Relaxed structures: amorphous Ge15Te55S30

A learned potential made each cell by melting and quenching, and DFT then relaxed it at 0 K.

A cell of the glass, with its volume free (15 Ge, 30 S and 55 Te atoms), relaxed in r2SCAN+rVV10:
100
Lattice="14.8246 0 0 0 14.8246 0 0 0 14.8246" pbc="T T T"
S 4.746 7.305 0.735
Te 12.019 12.723 0.722
Te 4.343 2.86 0.825
Ge 11.47 8.697 1.037
Te 6.319 0.39 1.161
Te 6.576 4.711 1.444
Te 0.903 9.384 1.449
S 5.033 10.604 1.384
Te 10.822 4.314 1.525
Te 8.433 2.523 1.575
S 8.469 6.487 1.826
Te 1.711 12.67 2.091
S 9.818 9.738 2.21
Te 8.258 13.324 2.207
Te 10.613 14.808 2.189
S 2.516 0.131 2.271
Te 13.124 2.557 2.278
S 12.521 7.333 2.486
Ge 4.478 8.715 2.481
Ge 13.911 8.911 3.255
S 2.515 8.713 3.394
Te 4.72 14.617 3.528
Te 0.936 4.458 3.649
S 12.961 10.909 3.703
S 6.039 8.072 3.967
Ge 10.872 10.227 4.122
Te 3.926 2.498 4.312
S 6.354 11.676 4.593
Te 7.508 0.281 4.812
Te 10.497 2.67 4.88
Te 3.229 5.414 4.922
Te 7.077 4.725 5.111
S 10.023 12.029 5.149
Te 14.221 14.295 5.087
Te 10.987 5.383 5.159
S 14.679 8.159 5.204
Ge 5.864 9.696 5.478
S 10.92 8.57 5.635
Te 1.474 12.588 5.669
Te 0.148 2.691 5.831
Ge 8.015 11.633 6.121
Te 6.129 2.36 6.203
S 3.769 9.855 6.244
Ge 12.975 8.809 6.509
Te 3.182 14.538 6.723
S 7.561 9.577 6.932
Te 8.924 5.595 7.032
S 0.114 4.618 7.374
Ge 2.205 5.36 7.366
Te 10.254 2.441 7.637
S 13.278 10.725 7.621
S 5.398 6.961 7.692
Te 11.31 14.709 7.712
Te 14.081 0.457 7.84
Te 7.899 13.604 7.851
Ge 3.801 8.472 7.979
S 1.842 7.422 8.195
S 13.01 7.404 8.239
S 3.536 4.047 8.677
Te 4.374 13.888 9.165
Ge 4.946 5.602 9.433
Ge 13.118 9.337 9.422
S 4.176 9.922 9.61
S 6.869 4.646 9.966
Te 10.273 6.548 10.04
Te 8.028 12.068 10.272
Te 12.52 4.204 10.527
Te 0.891 12.111 10.486
S 8.355 1.257 10.563
S 7.195 8.387 10.608
Te 11.06 1.058 10.829
Te 13.961 1.739 10.763
Te 0.464 9.425 10.836
Te 10.932 9.645 10.753
Te 2.445 0.354 10.87
Te 14.538 6.071 11.041
Te 11.59 12.499 11.048
Ge 7.955 6.334 11.112
Ge 5.046 8.541 11.13
S 3.996 6.576 11.21
Te 6.018 13.145 11.84
Te 2.068 3.273 12.156
Te 14.152 12.912 12.64
Te 7.514 0.704 12.658
Te 4.878 2.591 12.897
S 4.363 9.753 12.867
S 7.533 5.672 13.225
Te 3.476 14.689 13.42
Te 10.187 12.623 13.453
Te 10.902 1.505 13.584
Te 11.372 4.261 13.565
Te 14.622 6.638 13.705
S 10.689 7.557 14.081
Te 1.885 12.338 14.071
S 7.763 9.251 14.164
Te 13.226 10.056 14.524
Te 1.394 4.474 14.603
Ge 8.533 7.171 14.571
Ge 5.602 9.152 14.608
Te 14.397 2.241 14.746

A cell of the glass, with its volume free (15 Ge, 30 S and 55 Te atoms), relaxed in r2SCAN+rVV10:
100
Lattice="14.767 0 0 0 14.767 0 0 0 14.767" pbc="T T T"
S 14.664 12.59 0.188
Te 12.56 0.61 0.28
S 11.144 12.262 0.384
Te 9.063 8.541 0.514
Te 4.995 4.538 0.64
S 1.596 9.619 1.194
Te 6.05 0.226 1.311
Te 8.561 5.256 1.717
Te 3.529 1.412 1.819
Te 14.039 9.316 1.835
Te 3.426 6.658 1.946
Te 11.966 5.344 2.121
S 5.867 10.116 2.165
Te 0 5.507 2.307
Te 10.942 1.897 2.546
Te 0.463 2.779 2.493
Te 8.29 10.138 2.553
Ge 11.385 12.61 2.589
Te 9.336 14.299 2.559
S 1.908 12.98 3.262
S 5.582 13.543 3.542
S 13.155 13.55 3.592
Te 5.779 4.655 3.697
Ge 3.599 14.414 3.731
S 11.338 10.745 3.842
Ge 5.33 9.818 4.281
S 3.093 9.514 4.392
Te 6.573 2.15 4.491
Te 11.64 6.568 4.728
Ge 2.051 11.43 4.841
S 0.034 10.376 5.014
Ge 13.031 11.77 4.955
Te 3.428 4.839 5.216
Te 9.172 5.527 5.207
S 6.093 7.948 5.243
Te 9.598 2.437 5.395
S 3.125 0.798 5.603
Te 9.306 14.272 5.581
S 6.339 11.267 5.657
Te 14.597 2.666 6.186
Te 0.257 6.846 6.27
S 14.751 13.872 6.323
S 3.017 12.073 6.745
Ge 6.777 9.388 6.816
Ge 2.107 14.101 6.916
S 8.984 9.103 7.017
S 12.144 11.887 7.024
Te 12.022 2.178 7.053
Te 6.133 2.691 7.468
Te 4.916 5.287 7.479
Te 2.197 8.255 7.676
Te 0.615 4.556 8.014
Te 6.918 14.375 8.031
Te 9.356 5.364 8.12
Te 12.76 8.085 8.059
Ge 13.867 12.827 8.091
Te 12.036 5.276 8.323
S 5.314 9.248 8.529
Te 9.664 14.377 8.537
S 2.358 0.249 8.906
Ge 9.273 9.286 9.23
S 0.387 11.405 9.235
S 13.214 14.435 9.456
S 11.346 9.343 9.847
S 8.09 11.13 9.865
Te 9.602 2.094 10.036
Te 2.107 6.863 10.033
Ge 0.462 0.423 10.159
Te 6.271 3.255 10.341
S 7.987 7.772 10.32
Ge 6.597 9.529 10.338
Te 5.843 0.006 10.599
S 4.821 12.497 10.696
Te 0.092 2.833 10.828
Te 3.505 3.349 10.783
Te 14.24 7.184 10.973
Ge 0.071 12.004 11.385
Te 8.921 0.127 11.998
S 12.666 11.841 11.959
S 0.933 13.979 11.985
Te 8.913 4.854 12.195
S 5.374 9.473 12.202
S 1.285 10.365 12.331
Te 11.538 1.234 12.48
Te 10.946 6.691 12.65
Ge 5.326 11.677 12.686
Te 4.811 5.828 12.932
Te 3.554 1.637 12.964
Te 9.215 10.263 13.019
Te 0.214 6.2 13.576
Te 12.653 4.674 13.736
Te 6.201 2.241 13.811
Te 7.631 12.33 13.828
Ge 12.95 11.415 14.129
Te 3.234 7.733 14.182
S 13.114 9.2 14.395
Ge 1.572 11.237 14.373
Te 0.015 2.268 14.518
Te 9.292 3.4 14.607
Te 3.82 12.414 14.704

A cell of the glass, with its volume free (15 Ge, 30 S and 55 Te atoms), relaxed in r2SCAN+rVV10:
100
Lattice="14.7738 0 0 0 14.7738 0 0 0 14.7738" pbc="T T T"
Te 0.725 9.577 0.096
Te 0.063 3.935 0.172
Ge 5.418 13.236 0.152
Te 6.201 3.738 0.263
S 4.154 11.356 0.28
Te 14.415 12.103 0.532
S 7.591 12.902 0.633
S 6.918 9.347 0.669
Te 10.353 7.336 0.92
Te 8.399 0.339 1.031
Te 13.27 0.567 1.074
Te 3.763 4.538 1.237
Ge 5.328 7.976 1.457
S 4.388 14.714 1.473
Te 10.618 11.934 1.798
Te 9.607 4.274 1.992
Ge 8.205 8.163 2.067
Te 0.905 0.833 2.482
Ge 4.062 11.072 2.508
S 6.685 6.58 2.608
Te 12.232 3.99 3
S 4.095 8.931 3.086
Te 11.634 1.231 3.224
Te 1.055 7.773 3.328
S 2.122 11.765 3.365
Te 12.797 12.145 3.446
Te 13.028 7.355 3.499
Ge 5.226 14.093 3.456
S 5.761 11.944 3.621
Te 0.607 3.297 3.711
S 7.177 0.268 3.777
S 8.767 9.528 3.786
Te 6.071 2.605 3.976
S 3.617 0.056 4.854
S 9.14 6.165 5.18
Ge 2.641 12.849 5.255
Te 1.985 6.225 5.518
Ge 8.36 8.24 5.554
Te 9.209 12.397 5.555
Te 5.494 4.948 5.807
S 0.489 13.049 5.842
S 6.175 8.545 5.942
Te 11.637 11.262 5.86
Te 0.944 1.919 6.178
Te 7.579 3.064 6.222
Te 13.112 6.609 6.191
Te 12.393 0.45 6.253
Te 2.656 8.805 6.438
Te 9.715 0.107 6.781
Ge 10.595 6.701 6.836
S 3.809 11.746 6.795
S 9.645 8.673 7.331
S 6.105 14.383 7.453
Te 11.275 3.188 7.802
Te 4.343 3.315 7.763
Te 14.406 9.507 7.907
Te 0.031 3.575 8.097
Ge 0.502 13.375 8.067
Ge 5.982 8.41 8.163
Ge 4.367 13.403 8.272
S 13.278 14.283 8.507
S 3.744 8.495 8.571
Te 2.427 5.046 8.659
S 10.533 5.468 8.694
Te 2.353 0.268 8.857
S 6.851 6.479 8.915
S 7.1 10.212 8.917
Te 0.986 11.269 9.482
Te 6.58 1.177 9.567
Te 12.193 9.203 9.706
Te 10.76 11.623 9.892
Te 13.823 6.34 10.003
S 4.481 12.195 10.189
Te 10.68 1.99 10.254
S 7.83 14.066 10.468
Ge 6.224 6.46 11.08
Ge 7.155 9.62 11.069
Te 0.971 7.726 11.396
Ge 6.178 12.964 11.413
Te 13.928 14.182 11.366
S 4.575 5.055 11.471
S 5.299 8.46 11.527
Te 13.045 2.308 11.648
Te 9.254 8.128 11.564
S 7.22 2.512 11.726
Te 12.091 5.245 12.08
Te 11.621 12.717 12.241
Te 1.401 4.006 12.443
S 7.967 6.285 12.462
Te 13.878 9.471 12.521
S 7.251 11.324 12.487
Te 3.114 1.888 12.581
Ge 5.391 3.268 12.631
S 5.159 14.248 12.964
Te 0.851 13.955 13.648
Te 10.255 0.882 13.69
Te 9.684 3.589 14.078
Te 13.595 6.238 14.227
Te 3.68 6.873 14.583
Te 10.805 9.966 14.656

A cell of the glass, with its volume free (15 Ge, 30 S and 55 Te atoms), relaxed in r2SCAN+rVV10:
100
Lattice="14.8394 0 0 0 14.8394 0 0 0 14.8394" pbc="T T T"
Te 12.305 0.609 0.465
Te 8.789 2.839 0.535
S 14.487 5.361 0.663
S 1.581 14.147 0.68
S 4.855 0.694 0.943
S 12.282 8.35 1.032
S 14.307 11.431 1.05
Ge 1.634 11.927 1.017
S 3.549 8.125 1.081
Ge 14.289 9.17 1.089
Te 4.253 2.956 1.547
Te 6.312 10.116 1.472
Te 10.424 10.371 1.539
Te 8.107 12.185 1.618
Te 9.822 0.437 1.656
Te 1.353 2.436 1.674
Te 12.313 4.865 1.783
S 1.05 4.857 2.021
Te 8.863 6.43 2.441
Te 13.194 2.299 2.479
Ge 2.57 9.157 2.831
S 2.666 11.406 2.94
S 0.455 8.448 2.988
Te 4.606 5.928 3.2
Te 9.635 3.952 3.62
Te 6.877 0.936 3.788
Te 12.636 13.64 3.902
Te 5.757 13.29 4.091
Te 2.133 0.281 4.153
Te 10.601 10.031 4.332
Te 12.35 6.89 4.655
Te 4.057 8.324 4.794
Te 7.999 9.135 4.831
Te 6.098 4.523 4.921
Te 2.095 2.914 5.165
Te 14.413 12.106 5.358
S 8.944 13.084 5.499
Te 1.348 6.229 5.583
Te 13.846 4.759 5.783
Ge 10.941 14.01 5.839
Ge 8.239 0.35 5.927
S 10.292 1.326 5.964
Te 3.859 13.979 5.985
Te 9.945 5.385 6.125
Te 4.286 3.161 6.68
Te 12.721 8.399 6.983
Te 3.041 10.872 6.96
S 14.281 0.736 7.29
Ge 13.726 13.388 7.475
Te 8.226 9.26 7.552
S 11.548 13.18 7.822
Te 8.195 4.071 8.038
Te 6.078 5.849 8.026
Te 2.372 6.465 8.151
Te 7.131 0.394 8.296
Te 7.112 12.382 8.304
Te 10.333 7.499 8.409
Te 1.603 9.073 8.586
S 14.679 12.102 9.05
S 11.878 2.935 9.158
Te 4.785 11.28 9.235
Ge 13.738 1.707 9.252
Te 13.275 6.336 9.267
S 2.168 14.707 9.605
S 0.586 3.148 9.694
S 4.029 2.764 10.424
Ge 0.35 13.734 10.442
Te 5.941 7.065 10.487
Te 10.964 9.965 10.529
Ge 2.049 1.793 10.714
S 13.414 0.18 10.826
Te 13.545 8.653 10.758
Te 8.457 7.896 11.118
Te 8.766 12.257 11.314
Ge 11.269 3.08 11.361
S 9.986 4.918 11.403
S 10.004 1.279 11.74
Te 2.45 6.412 11.729
S 6.986 3.618 11.936
Te 13.511 5.634 12.138
Te 12.424 11.642 12.229
S 3.571 8.473 12.309
S 0.814 12.669 12.315
Te 6.407 11.305 12.369
Ge 4.884 3.014 12.503
S 4.078 13.929 12.632
S 13.044 3.255 12.666
S 1.428 1.556 12.871
S 7.198 0.069 13.021
Ge 8.257 2.03 12.951
Te 10.791 6.27 13.265
Ge 2.001 14.281 13.31
Ge 5.167 0.796 13.579
Te 3.455 4.765 13.804
Te 7.231 9.059 13.836
Te 10.191 12.242 13.8
S 0.388 8.464 14.011
Ge 2.503 9.044 14.163
S 2.972 11.211 14.231
Te 8.123 5.924 14.707

A cell of the glass, with its volume free (15 Ge, 30 S and 55 Te atoms), relaxed in r2SCAN+rVV10:
100
Lattice="14.9161 0 0 0 14.9161 0 0 0 14.9161" pbc="T T T"
Te 0.349 4.496 0.007
S 3.59 12.512 0.079
Te 6.772 13.693 0.147
Te 8.304 1.094 0.303
S 11.073 2.894 0.518
Ge 12.145 0.944 0.634
Te 11.316 6.602 0.57
Te 1.982 6.548 0.803
Te 6.859 3.436 1.088
S 14.279 1.22 1.215
Te 2.854 1.175 1.707
Ge 0.868 10.586 1.776
Ge 2.591 13.521 1.827
S 11.272 14.236 1.918
S 0.488 12.78 1.972
S 14.202 4.783 2.434
S 2.808 9.822 2.584
Te 7.102 10.41 2.645
Te 5.566 5.893 2.805
Te 9.673 6.909 2.777
S 14.059 9.574 2.768
Ge 14.016 2.666 2.919
Te 2.888 5.153 3.017
Te 9.68 9.604 3.33
Te 6.551 1.971 3.529
S 3.731 13.103 3.731
Te 8.58 13.326 3.653
S 11.951 2.499 3.771
Ge 11.644 0.305 3.9
S 0.652 2.119 4.445
Ge 2.911 11.123 4.388
S 13.378 14.063 4.735
Te 6.599 4.433 4.9
Ge 14.809 9.523 4.891
S 9.745 0.185 5.021
S 1.138 7.681 4.991
S 0.962 11.436 5.436
S 4.42 10.072 5.667
Te 6.907 12.902 5.749
Ge 14.495 0.742 5.877
Te 5.538 0.439 6.154
Te 13.609 4.762 6.17
S 13.026 9.209 6.196
Te 8.056 7.988 6.272
Te 10.947 5.7 6.429
S 3.757 6.724 6.734
Te 11.103 12.67 6.833
Te 9.451 3.527 6.907
Ge 1.655 7.399 7.159
Te 1.539 14.624 7.188
Te 12.841 1.896 7.542
Te 4.005 3.196 7.476
S 7.093 6.252 7.68
Te 13.198 11.126 7.662
Ge 3.713 10.1 7.781
Te 9.852 8.863 8.202
Te 1.631 2.178 8.396
S 1.706 9.3 8.368
Te 0.077 5.747 8.451
Ge 5.143 7.032 8.469
Te 9.135 11.494 8.534
S 3.907 12.21 8.496
Te 9.011 0.083 8.899
Te 6.312 0.202 8.889
S 5.355 9.197 8.969
Te 12.653 14.444 9.087
Te 9.867 2.821 9.72
Te 5.634 3.128 9.702
S 0.476 12.309 9.95
Ge 2.678 12.333 10.339
Te 10.622 5.566 10.557
Te 13.07 8.813 10.567
Te 4.824 5.79 10.671
S 14.15 0.801 10.753
S 2.841 14.482 10.919
Te 1.78 6.66 11.307
Ge 0.629 14.135 11.26
Te 6.997 11.448 11.554
Te 9.733 11.813 11.704
S 3.064 10.88 11.99
Te 12.472 4.307 12.129
Te 13.27 11.145 12.08
Te 1.937 4.063 12.342
Te 8.544 2.071 12.443
Te 5.996 13.874 12.401
Te 8.132 6.302 12.51
Te 14.13 7.18 12.515
Ge 11.007 2.403 13.193
S 12.01 0.36 13.426
S 0.431 13.523 13.431
Te 10.044 8.034 13.548
Ge 1.903 11.828 13.697
Te 3.503 1.256 13.917
Te 4.469 3.834 13.952
S 6.405 6.488 14.322
Te 4.949 8.418 14.351
S 0.896 9.993 14.541
Te 12.193 10.596 14.551
Te 9.832 12.119 14.552
Te 6.982 10.279 14.757

A cell of the glass, with its volume free (15 Ge, 30 S and 55 Te atoms), relaxed in r2SCAN+rVV10:
100
Lattice="14.8274 0 0 0 14.8274 0 0 0 14.8274" pbc="T T T"
S 11.482 2.662 0.298
Te 9.143 14.189 0.288
S 1.283 3.194 0.424
Te 6.776 8.582 0.504
Ge 6.97 3.465 0.6
Te 3.523 9.457 0.64
Te 7.696 11.249 0.59
Ge 0.758 5.225 1.145
Te 0.732 9.726 1.154
S 5.959 5.235 1.552
Te 5.074 12.14 1.57
S 9.743 5.721 1.759
Te 2.425 0.399 1.898
Ge 4.895 1.098 1.97
S 2.508 6.312 1.985
S 8.196 2.347 2.081
Te 10.28 10.446 2.1
Ge 11.613 1.921 2.424
S 6.229 14.221 2.515
Te 10.842 14.249 2.503
S 13.828 1.642 2.708
S 13.903 5.334 2.661
Ge 9.11 4.074 3.145
Te 12.653 9.258 3.146
S 0.152 13.005 3.116
Te 2.552 12.526 3.501
Ge 5.787 4.431 3.62
Te 2.037 9.709 3.691
Ge 14.482 3.471 3.781
Te 6.4 8.592 3.816
S 5.082 2.335 3.867
S 1.878 3.269 3.902
S 10.892 3.209 4.123
Ge 2.405 5.445 4.053
Te 9.036 8.958 4.192
S 7.729 4.81 4.725
S 4.463 5.686 4.911
Te 8.631 12.868 5.098
Ge 14.585 13.69 5.218
Te 5.142 10.648 5.388
Te 12.343 10.727 5.463
S 12.55 14.627 5.513
Te 0.767 6.761 5.593
Te 7.742 0.508 5.904
S 0.955 0.625 5.936
S 13.634 3.591 5.855
Ge 13.767 1.449 6.469
Te 0.334 11.657 6.698
Te 10.952 6.481 6.785
Te 7.26 11.371 6.986
Te 12.72 8.605 7.234
Te 4.648 14.144 7.163
Te 3.614 1.932 7.546
S 9.965 3.865 7.523
S 6.962 7.509 7.715
Te 2.437 6.699 7.801
Te 9.62 0.844 7.946
Te 5.991 3.184 8.007
Te 3.143 9.573 7.959
Te 2.514 12.753 8.323
Ge 9.114 7.354 8.47
Te 12.124 12.449 8.52
S 13.156 1.677 8.599
S 9.555 9.473 8.973
Te 9.542 13.172 9.24
Ge 10.476 4.491 9.533
Te 0.955 8.904 9.597
Te 13.696 14.404 9.677
Te 6.059 8.412 9.785
S 12.517 5.433 9.968
S 8.983 6.029 10.251
Te 4.591 6.075 10.417
Te 1.976 1.014 10.712
Te 6.426 3.065 10.706
Te 7.832 0.661 10.873
Te 11.107 9.314 10.894
Te 0.085 11.176 11.092
S 10.577 2.944 11.167
Te 6.143 11.858 11.613
Te 3.297 11.865 11.736
Te 2.944 3.439 11.819
Ge 12.196 4.315 11.876
S 13.806 2.891 12.429
Te 9.168 10.422 12.509
Te 3.572 9.144 12.658
Te 7.807 7.989 12.808
Te 6.478 14.218 12.944
Te 0.74 14.757 12.927
Te 0.24 9.14 12.965
Te 4.522 6.152 13.137
Te 11.085 13.518 13.143
Ge 0.768 3.996 13.216
S 11.367 5.761 13.414
S 8.235 4.063 13.709
S 0.24 6.081 13.968
Te 12.389 9.308 13.953
Te 2.821 13.553 14.332
Te 12.748 11.989 14.675
S 5.351 2.087 14.803
Ge 10.199 4.454 14.802
